Relaxed structures from a DFT study of atomic H adsorbed on Ru(0001) precovered with 9.8 NH per nm²

They can include metastable forms and reference structures, such as a clean host or a free molecule. Learned potentials proposed many of the starting structures, and made any amorphous part.

A slab (H10N10Ru64), relaxed in rev-vdW-DF2 with the first 32 atoms held:
84
Lattice="10.8425 0 0 -5.4212 9.3898 0 0 0 22.5" pbc="T T F"
Ru 0 1.565 6
Ru 2.711 1.565 6
Ru 5.421 1.565 6
Ru 8.132 1.565 6
Ru -1.355 3.912 6
Ru 1.355 3.912 6
Ru 4.066 3.912 6
Ru 6.777 3.912 6
Ru -2.711 6.26 6
Ru 0 6.26 6
Ru 2.711 6.26 6
Ru 5.421 6.26 6
Ru -4.066 8.607 6
Ru -1.355 8.607 6
Ru 1.355 8.607 6
Ru 4.066 8.607 6
Ru 1.355 0.783 8.138
Ru 4.066 0.783 8.138
Ru 6.777 0.783 8.138
Ru 9.487 0.783 8.138
Ru 0 3.13 8.138
Ru 2.711 3.13 8.138
Ru 5.421 3.13 8.138
Ru 8.132 3.13 8.138
Ru -1.355 5.477 8.138
Ru 1.355 5.477 8.138
Ru 4.066 5.477 8.138
Ru 6.777 5.477 8.138
Ru -2.711 7.825 8.138
Ru 0 7.825 8.138
Ru 2.711 7.825 8.138
Ru 5.421 7.825 8.138
Ru 0.019 1.57 10.22
Ru 5.399 1.568 10.221
Ru -1.339 3.912 10.24
Ru 6.761 3.908 10.242
Ru -0.008 6.265 10.217
Ru 5.427 6.272 10.219
Ru -4.083 8.614 10.237
Ru -1.34 8.617 10.237
Ru 2.706 1.539 10.293
Ru 8.128 1.579 10.307
Ru 1.338 3.913 10.277
Ru 4.084 3.913 10.272
Ru 2.707 6.244 10.263
Ru 1.333 8.603 10.279
Ru 4.091 8.599 10.276
Ru -2.714 6.253 10.353
Ru 2.71 7.911 12.349
Ru 1.348 0.789 12.442
Ru 4.069 0.795 12.444
Ru -0.003 3.096 12.437
Ru 5.423 3.094 12.44
Ru 2.717 3.187 12.363
Ru 8.132 3.166 12.433
Ru -1.325 5.471 12.449
Ru -2.709 7.827 12.427
Ru 0.012 7.791 12.427
Ru 5.41 7.792 12.426
Ru 6.839 0.732 12.489
Ru 9.424 0.731 12.482
Ru 1.426 5.442 12.466
Ru 3.994 5.444 12.461
Ru 6.744 5.469 12.452
N 5.43 1.55 13.679
N -0.007 1.55 13.674
N -1.341 3.904 13.674
N 6.764 3.902 13.676
N 0.08 6.257 13.678
N 5.341 6.255 13.676
N -4.075 8.589 13.655
N -1.343 8.592 13.654
N 2.712 4.62 13.783
N 2.713 9.309 13.804
H -0.006 1.553 14.701
H 5.43 1.554 14.706
H -1.345 3.893 14.701
H 6.768 3.889 14.703
H 5.367 6.246 14.703
H 0.054 6.251 14.706
H -4.072 8.581 14.682
H -1.345 8.587 14.682
H 2.717 4.676 14.807
H 2.717 9.333 14.829

A slab (H10N10Ru64), relaxed in rev-vdW-DF2 with the first 32 atoms held:
84
Lattice="10.8425 0 0 -5.4212 9.3898 0 0 0 22.5" pbc="T T F"
Ru 0 1.565 6
Ru 2.711 1.565 6
Ru 5.421 1.565 6
Ru 8.132 1.565 6
Ru -1.355 3.912 6
Ru 1.355 3.912 6
Ru 4.066 3.912 6
Ru 6.777 3.912 6
Ru -2.711 6.26 6
Ru 0 6.26 6
Ru 2.711 6.26 6
Ru 5.421 6.26 6
Ru -4.066 8.607 6
Ru -1.355 8.607 6
Ru 1.355 8.607 6
Ru 4.066 8.607 6
Ru 1.355 0.783 8.138
Ru 4.066 0.783 8.138
Ru 6.777 0.783 8.138
Ru 9.487 0.783 8.138
Ru 0 3.13 8.138
Ru 2.711 3.13 8.138
Ru 5.421 3.13 8.138
Ru 8.132 3.13 8.138
Ru -1.355 5.477 8.138
Ru 1.355 5.477 8.138
Ru 4.066 5.477 8.138
Ru 6.777 5.477 8.138
Ru -2.711 7.825 8.138
Ru 0 7.825 8.138
Ru 2.711 7.825 8.138
Ru 5.421 7.825 8.138
Ru 0.001 1.581 10.212
Ru 5.418 1.583 10.214
Ru -0.022 6.26 10.232
Ru 5.447 6.262 10.229
Ru 4.078 8.617 10.248
Ru 2.708 1.549 10.253
Ru 8.131 1.569 10.312
Ru -1.328 3.923 10.267
Ru 1.327 3.903 10.279
Ru 4.093 3.903 10.275
Ru 6.745 3.922 10.268
Ru -2.714 6.227 10.264
Ru 2.71 6.235 10.263
Ru -4.07 8.62 10.267
Ru -1.352 8.618 10.267
Ru 1.342 8.616 10.25
Ru 0.034 7.767 12.325
Ru 5.383 7.766 12.323
Ru 2.711 7.907 12.318
Ru 1.403 0.748 12.44
Ru 4.013 0.749 12.44
Ru 2.712 3.209 12.353
Ru -2.709 7.908 12.438
Ru 6.824 0.707 12.467
Ru 9.441 0.707 12.463
Ru 0.007 3.074 12.452
Ru 5.413 3.073 12.452
Ru 8.131 3.141 12.457
Ru 1.416 5.446 12.481
Ru 4.003 5.449 12.476
Ru -1.294 5.479 12.557
Ru 6.714 5.478 12.563
N 0.02 1.465 13.66
N 5.399 1.464 13.66
N -1.315 3.839 13.708
N 6.736 3.835 13.71
N -2.709 6.356 13.672
N 0.131 6.361 13.715
N 5.288 6.36 13.715
N 2.709 0.014 13.773
N 2.712 4.623 13.783
N 2.712 9.297 13.783
H 0.016 1.46 14.686
H 5.401 1.46 14.687
H -1.318 3.821 14.736
H 6.738 3.808 14.739
H 0.126 6.319 14.742
H 5.289 6.32 14.742
H -2.705 6.389 14.7
H 2.707 0.01 14.799
H 2.715 4.668 14.808
H 2.715 9.297 14.808

A slab (H10N10Ru64), relaxed in rev-vdW-DF2 with the first 32 atoms held:
84
Lattice="10.8425 0 0 -5.4212 9.3898 0 0 0 22.5" pbc="T T F"
Ru 0 1.565 6
Ru 2.711 1.565 6
Ru 5.421 1.565 6
Ru 8.132 1.565 6
Ru -1.355 3.912 6
Ru 1.355 3.912 6
Ru 4.066 3.912 6
Ru 6.777 3.912 6
Ru -2.711 6.26 6
Ru 0 6.26 6
Ru 2.711 6.26 6
Ru 5.421 6.26 6
Ru -4.066 8.607 6
Ru -1.355 8.607 6
Ru 1.355 8.607 6
Ru 4.066 8.607 6
Ru 1.355 0.783 8.138
Ru 4.066 0.783 8.138
Ru 6.777 0.783 8.138
Ru 9.487 0.783 8.138
Ru 0 3.13 8.138
Ru 2.711 3.13 8.138
Ru 5.421 3.13 8.138
Ru 8.132 3.13 8.138
Ru -1.355 5.477 8.138
Ru 1.355 5.477 8.138
Ru 4.066 5.477 8.138
Ru 6.777 5.477 8.138
Ru -2.711 7.825 8.138
Ru 0 7.825 8.138
Ru 2.711 7.825 8.138
Ru 5.421 7.825 8.138
Ru 2.713 1.545 10.243
Ru 0.022 1.566 10.22
Ru 5.392 1.563 10.239
Ru -1.341 3.913 10.239
Ru 6.754 3.916 10.243
Ru -0.005 6.264 10.227
Ru 5.435 6.277 10.215
Ru 4.074 8.605 10.247
Ru 8.13 1.574 10.308
Ru 1.339 3.911 10.309
Ru 4.087 3.915 10.297
Ru -2.709 6.24 10.307
Ru 2.708 6.238 10.256
Ru -4.077 8.63 10.257
Ru -1.351 8.627 10.255
Ru 1.329 8.603 10.27
Ru 5.446 7.797 12.331
Ru 2.709 7.903 12.326
Ru 1.313 0.76 12.437
Ru -0.039 3.09 12.448
Ru 5.45 3.105 12.445
Ru 8.126 3.175 12.44
Ru -1.33 5.469 12.446
Ru -2.735 7.819 12.355
Ru -0.003 7.797 12.439
Ru 6.844 0.728 12.484
Ru 9.434 0.706 12.459
Ru 4.068 0.771 12.532
Ru 2.713 3.215 12.461
Ru 1.431 5.455 12.469
Ru 4.02 5.482 12.481
Ru 6.749 5.52 12.458
N -0.053 1.486 13.677
N 5.492 1.549 13.694
N 2.655 1.611 13.654
N -1.355 3.913 13.689
N 6.766 3.949 13.675
N 0.073 6.252 13.671
N 5.392 6.366 13.693
N -1.417 8.511 13.673
N 2.731 4.714 13.802
N 2.724 9.29 13.784
H -0.055 1.499 14.704
H 2.63 1.598 14.682
H 5.489 1.561 14.722
H -1.371 3.919 14.717
H 6.775 3.943 14.703
H 0.042 6.239 14.698
H 5.413 6.342 14.719
H -1.386 8.503 14.7
H 2.717 4.727 14.828
H 2.75 9.311 14.809

A slab (H10N10Ru64), relaxed in rev-vdW-DF2 with the first 32 atoms held:
84
Lattice="10.8425 0 0 -5.4212 9.3898 0 0 0 22.5" pbc="T T F"
Ru 0 1.565 6
Ru 2.711 1.565 6
Ru 5.421 1.565 6
Ru 8.132 1.565 6
Ru -1.355 3.912 6
Ru 1.355 3.912 6
Ru 4.066 3.912 6
Ru 6.777 3.912 6
Ru -2.711 6.26 6
Ru 0 6.26 6
Ru 2.711 6.26 6
Ru 5.421 6.26 6
Ru -4.066 8.607 6
Ru -1.355 8.607 6
Ru 1.355 8.607 6
Ru 4.066 8.607 6
Ru 1.355 0.783 8.138
Ru 4.066 0.783 8.138
Ru 6.777 0.783 8.138
Ru 9.487 0.783 8.138
Ru 0 3.13 8.138
Ru 2.711 3.13 8.138
Ru 5.421 3.13 8.138
Ru 8.132 3.13 8.138
Ru -1.355 5.477 8.138
Ru 1.355 5.477 8.138
Ru 4.066 5.477 8.138
Ru 6.777 5.477 8.138
Ru -2.711 7.825 8.138
Ru 0 7.825 8.138
Ru 2.711 7.825 8.138
Ru 5.421 7.825 8.138
Ru 2.709 1.539 10.227
Ru 0.026 1.566 10.229
Ru 5.396 1.569 10.232
Ru -0.012 6.262 10.232
Ru 5.438 6.265 10.229
Ru 1.349 8.612 10.242
Ru 4.07 8.614 10.24
Ru 8.133 1.581 10.311
Ru -1.345 3.931 10.267
Ru 1.334 3.911 10.299
Ru 4.085 3.907 10.299
Ru 6.757 3.926 10.268
Ru -2.71 6.245 10.264
Ru 2.709 6.233 10.263
Ru -4.069 8.637 10.261
Ru -1.359 8.634 10.259
Ru -2.711 7.846 12.336
Ru 0.004 7.802 12.316
Ru 5.413 7.801 12.315
Ru 2.711 7.906 12.31
Ru 1.351 0.74 12.447
Ru 4.067 0.738 12.447
Ru 6.833 0.711 12.455
Ru 9.433 0.713 12.453
Ru -0.031 3.098 12.451
Ru 5.451 3.096 12.454
Ru 2.712 3.193 12.463
Ru 8.131 3.161 12.478
Ru 1.421 5.464 12.482
Ru 3.999 5.466 12.479
Ru -1.306 5.507 12.578
Ru 6.725 5.505 12.581
N -0.028 1.472 13.662
N 2.712 1.546 13.651
N 5.451 1.467 13.661
N -1.32 3.873 13.732
N 6.741 3.871 13.734
N -2.71 6.42 13.706
N 0.131 6.39 13.707
N 5.29 6.389 13.708
N 2.711 4.684 13.802
N 2.714 9.293 13.773
H -0.034 1.492 14.689
H 2.714 1.546 14.678
H 5.458 1.488 14.688
H -2.71 6.42 14.733
H 0.127 6.364 14.734
H 5.292 6.366 14.735
H 6.751 3.845 14.763
H -1.323 3.85 14.76
H 2.713 4.702 14.828
H 2.718 9.309 14.799

A slab (H11N10Ru64), relaxed in rev-vdW-DF2 with the first 32 atoms held:
85
Lattice="10.8425 0 0 -5.4212 9.3898 0 0 0 22.5" pbc="T T F"
Ru 0 1.565 6
Ru 2.711 1.565 6
Ru 5.421 1.565 6
Ru 8.132 1.565 6
Ru -1.355 3.912 6
Ru 1.355 3.912 6
Ru 4.066 3.912 6
Ru 6.777 3.912 6
Ru -2.711 6.26 6
Ru 0 6.26 6
Ru 2.711 6.26 6
Ru 5.421 6.26 6
Ru -4.066 8.607 6
Ru -1.355 8.607 6
Ru 1.355 8.607 6
Ru 4.066 8.607 6
Ru 1.355 0.783 8.138
Ru 4.066 0.783 8.138
Ru 6.777 0.783 8.138
Ru 9.487 0.783 8.138
Ru 0 3.13 8.138
Ru 2.711 3.13 8.138
Ru 5.421 3.13 8.138
Ru 8.132 3.13 8.138
Ru -1.355 5.477 8.138
Ru 1.355 5.477 8.138
Ru 4.066 5.477 8.138
Ru 6.777 5.477 8.138
Ru -2.711 7.825 8.138
Ru 0 7.825 8.138
Ru 2.711 7.825 8.138
Ru 5.421 7.825 8.138
Ru 2.702 1.545 10.218
Ru 0.009 1.562 10.229
Ru 5.413 1.569 10.231
Ru -1.351 3.928 10.23
Ru 6.765 3.92 10.231
Ru -0.021 6.267 10.218
Ru 5.436 6.275 10.219
Ru 1.348 8.6 10.23
Ru 4.071 8.6 10.229
Ru 8.124 1.564 10.34
Ru 1.344 3.912 10.301
Ru 4.078 3.909 10.296
Ru -2.709 6.254 10.291
Ru 2.708 6.269 10.297
Ru -4.075 8.617 10.298
Ru -1.354 8.611 10.307
Ru 1.365 0.777 12.443
Ru 6.76 0.772 12.445
Ru 9.497 0.776 12.428
Ru -0.028 3.115 12.427
Ru 5.444 3.114 12.43
Ru 8.133 3.143 12.431
Ru -1.357 5.493 12.444
Ru 6.781 5.498 12.438
Ru -2.75 7.8 12.375
Ru 5.442 7.818 12.44
Ru 2.708 7.854 12.428
Ru 4.046 0.801 12.467
Ru 2.71 3.203 12.48
Ru 1.418 5.439 12.49
Ru 4.009 5.444 12.478
Ru 0.001 7.797 12.472
H -1.398 8.577 13.426
N 0 1.562 13.667
N 2.689 1.59 13.679
N 5.425 1.583 13.685
N -1.359 3.917 13.667
N 6.779 3.927 13.66
N 0.012 6.225 13.683
N 5.432 6.264 13.67
N 1.372 8.599 13.685
N 4.078 8.601 13.659
N 2.719 4.695 13.819
H -0.008 1.561 14.695
H 2.682 1.569 14.705
H 5.437 1.582 14.713
H -1.362 3.914 14.695
H 6.782 3.922 14.688
H -0.012 6.228 14.71
H 5.446 6.269 14.696
H 1.379 8.605 14.713
H 4.074 8.604 14.687
H 2.715 4.686 14.844

A slab (H11N10Ru64), relaxed in rev-vdW-DF2 with the first 32 atoms held:
85
Lattice="10.8425 0 0 -5.4212 9.3898 0 0 0 22.5" pbc="T T F"
Ru 0 1.565 6
Ru 2.711 1.565 6
Ru 5.421 1.565 6
Ru 8.132 1.565 6
Ru -1.355 3.912 6
Ru 1.355 3.912 6
Ru 4.066 3.912 6
Ru 6.777 3.912 6
Ru -2.711 6.26 6
Ru 0 6.26 6
Ru 2.711 6.26 6
Ru 5.421 6.26 6
Ru -4.066 8.607 6
Ru -1.355 8.607 6
Ru 1.355 8.607 6
Ru 4.066 8.607 6
Ru 1.355 0.783 8.138
Ru 4.066 0.783 8.138
Ru 6.777 0.783 8.138
Ru 9.487 0.783 8.138
Ru 0 3.13 8.138
Ru 2.711 3.13 8.138
Ru 5.421 3.13 8.138
Ru 8.132 3.13 8.138
Ru -1.355 5.477 8.138
Ru 1.355 5.477 8.138
Ru 4.066 5.477 8.138
Ru 6.777 5.477 8.138
Ru -2.711 7.825 8.138
Ru 0 7.825 8.138
Ru 2.711 7.825 8.138
Ru 5.421 7.825 8.138
Ru 0.004 1.57 10.239
Ru 8.126 1.571 10.238
Ru 1.381 3.913 10.229
Ru 4.061 3.889 10.221
Ru 6.756 3.918 10.228
Ru -4.051 8.612 10.226
Ru 1.339 8.607 10.226
Ru 2.707 1.596 10.258
Ru 5.417 1.593 10.274
Ru -1.357 3.925 10.31
Ru -2.732 6.274 10.266
Ru 0.009 6.277 10.267
Ru 2.691 6.257 10.297
Ru 5.438 6.257 10.293
Ru -1.352 8.591 10.258
Ru 4.064 8.58 10.258
Ru 6.807 0.73 12.332
Ru 1.347 0.757 12.312
Ru 9.485 0.862 12.308
Ru 4.039 0.775 12.359
Ru 2.706 3.091 12.444
Ru -0.055 3.055 12.453
Ru 5.422 3.126 12.471
Ru 8.19 3.06 12.456
Ru 1.326 5.438 12.451
Ru 6.806 5.445 12.454
Ru -1.356 5.501 12.476
Ru 4.063 5.54 12.464
Ru 2.776 7.811 12.482
Ru 5.355 7.815 12.473
Ru 0.048 7.842 12.586
Ru -2.764 7.851 12.579
H 5.42 1.558 13.375
N 1.324 3.812 13.662
N 6.826 3.85 13.671
N 4.046 3.925 13.663
N -2.744 6.219 13.727
N 0.034 6.204 13.732
N -4.201 8.737 13.707
N -1.37 8.728 13.72
N 1.495 8.699 13.722
N 9.489 2.246 13.773
N 4.069 7.034 13.797
H 1.32 3.833 14.689
H 4.034 3.915 14.69
H 6.84 3.862 14.698
H -4.2 8.709 14.734
H -1.374 8.728 14.748
H 1.493 8.673 14.749
H 9.495 2.263 14.798
H -2.74 6.196 14.756
H 0.033 6.18 14.761
H 4.066 7.049 14.822

A slab (H11N10Ru64), relaxed in rev-vdW-DF2 with the first 32 atoms held:
85
Lattice="10.8425 0 0 -5.4212 9.3898 0 0 0 22.5" pbc="T T F"
Ru 0 1.565 6
Ru 2.711 1.565 6
Ru 5.421 1.565 6
Ru 8.132 1.565 6
Ru -1.355 3.912 6
Ru 1.355 3.912 6
Ru 4.066 3.912 6
Ru 6.777 3.912 6
Ru -2.711 6.26 6
Ru 0 6.26 6
Ru 2.711 6.26 6
Ru 5.421 6.26 6
Ru -4.066 8.607 6
Ru -1.355 8.607 6
Ru 1.355 8.607 6
Ru 4.066 8.607 6
Ru 1.355 0.783 8.138
Ru 4.066 0.783 8.138
Ru 6.777 0.783 8.138
Ru 9.487 0.783 8.138
Ru 0 3.13 8.138
Ru 2.711 3.13 8.138
Ru 5.421 3.13 8.138
Ru 8.132 3.13 8.138
Ru -1.355 5.477 8.138
Ru 1.355 5.477 8.138
Ru 4.066 5.477 8.138
Ru 6.777 5.477 8.138
Ru -2.711 7.825 8.138
Ru 0 7.825 8.138
Ru 2.711 7.825 8.138
Ru 5.421 7.825 8.138
Ru 1.372 3.923 10.226
Ru 6.76 3.914 10.246
Ru -2.726 6.25 10.248
Ru 5.424 6.275 10.237
Ru -4.092 8.6 10.248
Ru 1.374 8.61 10.221
Ru 4.073 8.588 10.222
Ru 0.003 1.571 10.26
Ru 2.692 1.575 10.258
Ru 5.424 1.58 10.265
Ru 8.117 1.561 10.295
Ru -1.364 3.895 10.251
Ru 4.066 3.89 10.284
Ru 0.007 6.263 10.25
Ru 2.716 6.284 10.309
Ru -1.344 8.615 10.271
Ru 1.384 0.732 12.335
Ru -1.365 5.566 12.333
Ru -2.657 7.786 12.349
Ru 6.734 0.74 12.449
Ru 9.508 0.851 12.444
Ru 1.323 5.427 12.355
Ru 6.813 5.494 12.428
Ru 5.444 7.868 12.439
Ru 4.016 0.771 12.46
Ru -0.073 3.131 12.459
Ru 8.2 3.108 12.457
Ru 4.072 5.475 12.479
Ru -0.067 7.756 12.463
Ru 2.691 7.849 12.469
Ru 2.644 3.113 12.589
Ru 5.451 3.12 12.566
H 2.692 6.276 13.422
N 2.601 1.412 13.727
N 5.408 1.488 13.703
N 4.046 3.938 13.734
N 1.207 3.985 13.721
N 6.918 3.955 13.689
N 5.506 6.322 13.66
N 1.292 8.545 13.682
N 4.107 8.684 13.666
N -1.348 2.341 13.778
N -1.425 7 13.763
H 5.403 1.474 14.732
H 1.194 3.95 14.748
H 6.921 3.958 14.717
H 5.494 6.316 14.688
H 1.278 8.556 14.71
H 4.1 8.679 14.694
H 2.623 1.413 14.755
H -1.336 2.348 14.804
H 4.062 3.946 14.764
H -1.408 6.997 14.787

A slab (H11N10Ru64), relaxed in rev-vdW-DF2 with the first 32 atoms held:
85
Lattice="10.8425 0 0 -5.4212 9.3898 0 0 0 22.5" pbc="T T F"
Ru 0 1.565 6
Ru 2.711 1.565 6
Ru 5.421 1.565 6
Ru 8.132 1.565 6
Ru -1.355 3.912 6
Ru 1.355 3.912 6
Ru 4.066 3.912 6
Ru 6.777 3.912 6
Ru -2.711 6.26 6
Ru 0 6.26 6
Ru 2.711 6.26 6
Ru 5.421 6.26 6
Ru -4.066 8.607 6
Ru -1.355 8.607 6
Ru 1.355 8.607 6
Ru 4.066 8.607 6
Ru 1.355 0.783 8.138
Ru 4.066 0.783 8.138
Ru 6.777 0.783 8.138
Ru 9.487 0.783 8.138
Ru 0 3.13 8.138
Ru 2.711 3.13 8.138
Ru 5.421 3.13 8.138
Ru 8.132 3.13 8.138
Ru -1.355 5.477 8.138
Ru 1.355 5.477 8.138
Ru 4.066 5.477 8.138
Ru 6.777 5.477 8.138
Ru -2.711 7.825 8.138
Ru 0 7.825 8.138
Ru 2.711 7.825 8.138
Ru 5.421 7.825 8.138
Ru 2.703 1.539 10.22
Ru 0.02 1.56 10.243
Ru 5.423 1.576 10.235
Ru -1.363 3.934 10.25
Ru -0.024 6.259 10.237
Ru 5.435 6.268 10.222
Ru 1.339 8.606 10.231
Ru 4.069 8.599 10.23
Ru 8.131 1.553 10.298
Ru 1.339 3.911 10.294
Ru 4.06 3.913 10.264
Ru 6.772 3.94 10.25
Ru -2.7 6.256 10.25
Ru 2.708 6.265 10.3
Ru -4.084 8.621 10.307
Ru -1.34 8.624 10.311
Ru 5.48 3.12 12.336
Ru 8.112 3.134 12.346
Ru 6.77 0.822 12.449
Ru 9.498 0.769 12.428
Ru -0.037 3.114 12.448
Ru 6.737 5.452 12.442
Ru -2.742 7.827 12.398
Ru 5.411 7.806 12.445
Ru 2.704 7.86 12.433
Ru 1.385 0.771 12.455
Ru 4.069 0.824 12.497
Ru 2.704 3.189 12.471
Ru 1.42 5.435 12.487
Ru 4.011 5.419 12.453
Ru -1.367 5.467 12.542
Ru 0.028 7.808 12.466
H -1.376 8.608 13.439
N 0.007 1.548 13.665
N 2.701 1.598 13.696
N 5.481 1.694 13.702
N -1.437 3.828 13.691
N 0.068 6.231 13.699
N 5.371 6.194 13.669
N -2.784 6.302 13.683
N 1.374 8.643 13.679
N 4.07 8.602 13.672
N 2.726 4.676 13.8
H -0.005 1.537 14.692
H 2.686 1.599 14.723
H 5.49 1.661 14.728
H -1.406 3.83 14.719
H 0.06 6.241 14.727
H 5.371 6.211 14.696
H -2.808 6.252 14.709
H 4.063 8.616 14.699
H 1.374 8.652 14.707
H 2.745 4.67 14.826

A slab (H11N10Ru64), relaxed in rev-vdW-DF2 with the first 32 atoms held:
85
Lattice="10.8425 0 0 -5.4212 9.3898 0 0 0 22.5" pbc="T T F"
Ru 0 1.565 6
Ru 2.711 1.565 6
Ru 5.421 1.565 6
Ru 8.132 1.565 6
Ru -1.355 3.912 6
Ru 1.355 3.912 6
Ru 4.066 3.912 6
Ru 6.777 3.912 6
Ru -2.711 6.26 6
Ru 0 6.26 6
Ru 2.711 6.26 6
Ru 5.421 6.26 6
Ru -4.066 8.607 6
Ru -1.355 8.607 6
Ru 1.355 8.607 6
Ru 4.066 8.607 6
Ru 1.355 0.783 8.138
Ru 4.066 0.783 8.138
Ru 6.777 0.783 8.138
Ru 9.487 0.783 8.138
Ru 0 3.13 8.138
Ru 2.711 3.13 8.138
Ru 5.421 3.13 8.138
Ru 8.132 3.13 8.138
Ru -1.355 5.477 8.138
Ru 1.355 5.477 8.138
Ru 4.066 5.477 8.138
Ru 6.777 5.477 8.138
Ru -2.711 7.825 8.138
Ru 0 7.825 8.138
Ru 2.711 7.825 8.138
Ru 5.421 7.825 8.138
Ru 0.033 1.57 10.223
Ru 5.396 1.558 10.233
Ru -1.348 3.919 10.242
Ru 6.759 3.921 10.242
Ru -0.001 6.272 10.217
Ru 5.413 6.278 10.213
Ru 2.71 1.526 10.264
Ru 8.132 1.536 10.251
Ru 1.353 3.923 10.262
Ru 4.068 3.924 10.267
Ru -2.717 6.264 10.304
Ru 2.708 6.254 10.252
Ru -4.095 8.614 10.269
Ru -1.328 8.613 10.282
Ru 1.332 8.587 10.3
Ru 4.086 8.593 10.273
Ru -0.034 3.083 12.316
Ru 5.449 3.07 12.32
Ru 8.119 3.201 12.305
Ru 9.448 0.773 12.444
Ru 2.716 3.207 12.438
Ru -1.433 5.381 12.442
Ru 1.4 5.418 12.428
Ru 4.008 5.447 12.444
Ru 2.724 7.913 12.441
Ru 6.844 0.785 12.475
Ru 6.809 5.399 12.46
Ru 0.003 7.737 12.53
Ru -2.708 7.831 12.464
Ru 5.408 7.765 12.45
Ru 1.3 0.785 12.555
Ru 4.128 0.776 12.569
H 1.336 7.804 13.609
N -0.121 1.673 13.699
N 2.712 1.659 13.674
N 5.551 1.672 13.717
N -0.034 6.054 13.654
N 5.397 6.158 13.662
N -4.114 8.535 13.705
N -1.345 8.53 13.742
N 8.192 0.04 13.78
N 8.11 4.586 13.772
N 2.707 4.702 13.773
H -0.139 1.618 14.725
H 5.556 1.631 14.745
H 2.708 1.694 14.702
H -0.012 6.036 14.68
H 5.403 6.156 14.689
H -4.111 8.514 14.734
H 8.19 0.082 14.805
H 8.127 4.599 14.797
H 2.7 4.702 14.8
H -1.372 8.533 14.771

A slab (H10N10Ru64), relaxed in rev-vdW-DF2 with the first 32 atoms held:
84
Lattice="10.8425 0 0 -5.4212 9.3898 0 0 0 22.5" pbc="T T F"
Ru 0 1.565 6
Ru 2.711 1.565 6
Ru 5.421 1.565 6
Ru 8.132 1.565 6
Ru -1.355 3.912 6
Ru 1.355 3.912 6
Ru 4.066 3.912 6
Ru 6.777 3.912 6
Ru -2.711 6.26 6
Ru 0 6.26 6
Ru 2.711 6.26 6
Ru 5.421 6.26 6
Ru -4.066 8.607 6
Ru -1.355 8.607 6
Ru 1.355 8.607 6
Ru 4.066 8.607 6
Ru 1.355 0.783 8.138
Ru 4.066 0.783 8.138
Ru 6.777 0.783 8.138
Ru 9.487 0.783 8.138
Ru 0 3.13 8.138
Ru 2.711 3.13 8.138
Ru 5.421 3.13 8.138
Ru 8.132 3.13 8.138
Ru -1.355 5.477 8.138
Ru 1.355 5.477 8.138
Ru 4.066 5.477 8.138
Ru 6.777 5.477 8.138
Ru -2.711 7.825 8.138
Ru 0 7.825 8.138
Ru 2.711 7.825 8.138
Ru 5.421 7.825 8.138
Ru 0.005 1.571 10.241
Ru 8.126 1.569 10.242
Ru 1.382 3.913 10.229
Ru 4.065 3.886 10.228
Ru 6.751 3.916 10.232
Ru -4.049 8.612 10.229
Ru 1.344 8.609 10.231
Ru 2.708 1.594 10.261
Ru 5.418 1.59 10.259
Ru -1.354 3.928 10.311
Ru -2.73 6.273 10.268
Ru 0.011 6.279 10.267
Ru 2.69 6.258 10.299
Ru 5.441 6.253 10.3
Ru -1.355 8.591 10.264
Ru 4.065 8.581 10.263
Ru 1.348 0.757 12.315
Ru 4.066 0.802 12.335
Ru 6.78 0.759 12.315
Ru 9.488 0.862 12.31
Ru 2.708 3.087 12.447
Ru 5.423 3.085 12.446
Ru -0.053 3.06 12.453
Ru 8.189 3.058 12.455
Ru 1.325 5.444 12.45
Ru 6.807 5.443 12.456
Ru -1.355 5.508 12.479
Ru 4.068 5.539 12.463
Ru 2.776 7.811 12.483
Ru 5.355 7.814 12.479
Ru -2.761 7.853 12.58
Ru 0.05 7.853 12.581
N 1.328 3.819 13.662
N 6.808 3.812 13.663
N 4.069 3.892 13.652
N -2.745 6.219 13.734
N 0.037 6.218 13.733
N -4.196 8.736 13.708
N 1.487 8.738 13.709
N -1.356 8.767 13.707
N 9.491 2.249 13.773
N 4.067 7.031 13.802
H 1.324 3.84 14.689
H 6.812 3.83 14.69
H 4.072 3.891 14.679
H -4.193 8.712 14.735
H 1.484 8.713 14.736
H -1.36 8.766 14.735
H 9.494 2.264 14.799
H -2.733 6.197 14.762
H 0.037 6.193 14.762
H 4.068 7.051 14.828
